Relaxed structures from a DFT study of one impact of a neutral 50 eV Ar atom on bare monoclinic HfO2(-111); incident along the normal, aimed at a point 0.1 Å from the middle of the widest gap between the top atoms, on a line that passes 0.30 Å from O 2.0 Å below the top and 1.78 Å from Hf 1.5 Å below the top

They can include metastable forms, forms that only their symmetry keeps from distorting, and reference structures, such as a clean host or a free molecule. Many lattices were held, and may come from another functional. Learned potentials proposed many of the starting structures, and made any amorphous part.

A slab after an impact (1 Ar, 48 Hf and 96 O atoms), relaxed in r2SCAN with the first 27 atoms held:
145
Lattice="11.8704 0 0 -4.9449 11.0328 0 0 0 26" pbc="T T F"
O 7.925 3.174 2
O 2.319 6.852 2
O -3.286 10.529 2
O 10.59 0.416 2.448
O 4.985 4.093 2.448
O -0.62 7.771 2.448
O 4.385 0.5 2.553
O -1.22 4.177 2.553
O 5.045 7.855 2.553
O 8.164 0.628 2.949
Hf 9.442 2.306 2.904
O 2.559 4.306 2.949
Hf 3.837 5.984 2.904
O -3.046 7.983 2.949
Hf -1.768 9.662 2.904
O 1.771 1.988 3.136
O 8.036 5.665 3.136
O 2.431 9.343 3.136
Hf 3.791 2.556 3.16
Hf -1.815 6.234 3.16
Hf 4.451 9.911 3.16
Hf 6.25 0.095 3.445
Hf 0.579 0.316 3.425
Hf 0.645 3.773 3.445
Hf 6.844 3.994 3.425
Hf 6.911 7.45 3.445
Hf 1.239 7.671 3.425
O 5.835 2.095 3.945
O 6.497 9.453 3.918
O 0.228 5.774 3.95
O -0.576 2.195 4.158
O 5.685 5.895 4.176
O 0.088 9.566 4.155
O 8.534 3.069 4.512
O 2.961 6.806 4.487
O -2.702 10.426 4.498
O 3.721 2.872 5.119
O -1.905 6.545 5.131
O 4.399 10.191 5.16
O 6.644 0.16 5.521
O 1.019 3.822 5.501
O 7.243 7.533 5.506
O 0.209 0.242 5.732
O 6.495 3.931 5.728
O 0.872 7.621 5.71
Hf 6.201 9.427 5.999
Hf 5.476 2.015 6.067
Hf -0.162 5.679 6.063
O 4.214 0.399 6.249
Hf -0.288 2.238 6.311
O -1.389 4.061 6.283
Hf 6.012 5.859 6.282
Hf 0.372 9.603 6.311
Hf 8.52 3.486 6.54
O 4.043 5.355 6.531
Hf 2.807 7.146 6.476
O 4.89 7.778 6.514
O -1.573 9.01 6.537
Hf -2.671 10.83 6.509
O 9.66 1.604 6.624
Hf 8.344 0.076 6.818
Hf 2.776 3.758 6.754
Hf -2.832 7.421 6.801
O 1.751 1.783 7.052
O 8.064 5.484 7.058
O 2.415 9.18 7.097
O 1.612 5.593 7.236
O 7.218 1.94 7.291
O -3.994 9.256 7.301
O 4.452 2.841 7.61
O -1.103 6.585 7.621
O 5.13 10 7.748
O 6.143 6.396 8.324
O 0.377 10.003 8.347
O -0.29 2.581 8.355
O 3.126 7.269 8.603
Hf 5.018 7.992 8.633
O 8.864 3.617 8.72
O -2.357 10.932 8.693
O 2.336 3.614 8.814
O 8.071 0.108 8.88
O -3.124 7.354 8.928
Hf 1.434 1.742 9.22
O 6.421 3.866 9.337
Hf 7.687 5.439 9.369
Hf 2.016 9.121 9.358
O 0.208 0.161 9.528
Hf 7.547 2.056 9.536
Hf 2.031 5.631 9.492
O 0.015 5.081 9.594
O 0.873 7.468 9.568
Hf -3.584 9.37 9.554
Hf 4.472 3.298 9.652
Hf -1.077 6.908 9.7
O 5.633 1.438 9.782
O 3.974 5.162 9.818
O 6.383 8.806 9.792
Hf 5.168 10.761 9.847
Hf -1.23 3.522 9.923
Hf -0.603 10.877 9.942
O 3.957 9.126 10.161
O 9.605 1.65 10.283
O -1.579 8.913 10.297
O 3.182 1.683 10.474
O -2.328 5.331 10.528
O 1.023 10.04 10.826
O 0.542 2.7 10.864
O 7.107 6.192 11.132
O 7.622 2.749 11.474
Ar 4.621 6.936 11.478
O 2.044 5.589 11.571
O -3.617 9.637 11.565
O -0.769 6.955 11.82
O 4.663 3.363 11.862
O 5.486 10.694 11.919
O 7.993 0.043 11.967
O 10.292 3.387 12.073
O 2.334 8.312 12.052
O -0.975 10.776 12.097
Hf 9.265 1.575 12.534
Hf 3.575 1.698 12.535
Hf -1.938 5.38 12.625
Hf -1.848 8.88 12.608
Hf 4.021 9.301 12.663
O 1.609 1.123 12.802
Hf 0.42 2.899 12.862
Hf 3.504 4.959 12.937
Hf 1.111 6.97 12.89
Hf 1.248 10.432 12.866
Hf 6.97 6.618 13.012
Hf 6.668 3.254 13.107
Hf -4.533 10.502 13.111
O -2.938 7.169 13.173
O 6.024 8.538 13.349
O 5.481 1.372 13.391
O 2.492 3.335 13.425
O 8.067 4.836 13.391
O -0.105 4.968 13.424
O 0.094 8.769 13.464
O 11.113 1.424 13.608
O 5.508 5.162 13.569
O 8.082 2.176 13.964
O 2.577 6.264 14.037
O -2.977 9.719 14.026
O 2.835 9.844 14.078
